Relaxed crystal structures

Mg5O2(AsO4)2 (P-1), relaxed in r2SCAN+U:
{"group": "P-1", "cell": {"a": 7.771, "b": 8.626, "c": 6.291, "alpha": 92.83, "beta": 102.96, "gamma": 80.16}, "sites": [["Mg", "2i", 0.7907, 0.2571, 0.0203], ["Mg", "2i", 0.1579, 0.501, 0.2603], ["Mg", "2i", 0.6583, 0.0147, 0.245], ["Mg", "2i", 0.9306, 0.1822, 0.5479], ["Mg", "2i", 0.4276, 0.6813, 0.5385], ["As", "2i", 0.2809, 0.3742, 0.7662], ["As", "2i", 0.7848, 0.884, 0.7704], ["O", "2i", 0.2348, 0.7091, 0.2809], ["O", "2i", 0.7397, 0.2171, 0.2898], ["O", "2i", 0.0638, 0.365, 0.6545], ["O", "2i", 0.5705, 0.8595, 0.6749], ["O", "2i", 0.0759, 0.2894, 0.163], ["O", "2i", 0.5952, 0.8026, 0.1732], ["O", "2i", 0.2834, 0.494, 0.9855], ["O", "2i", 0.7984, 1.0042, 0.9896], ["O", "2i", 0.355, 0.4487, 0.5572], ["O", "2i", 0.8535, 0.9548, 0.5563]]}
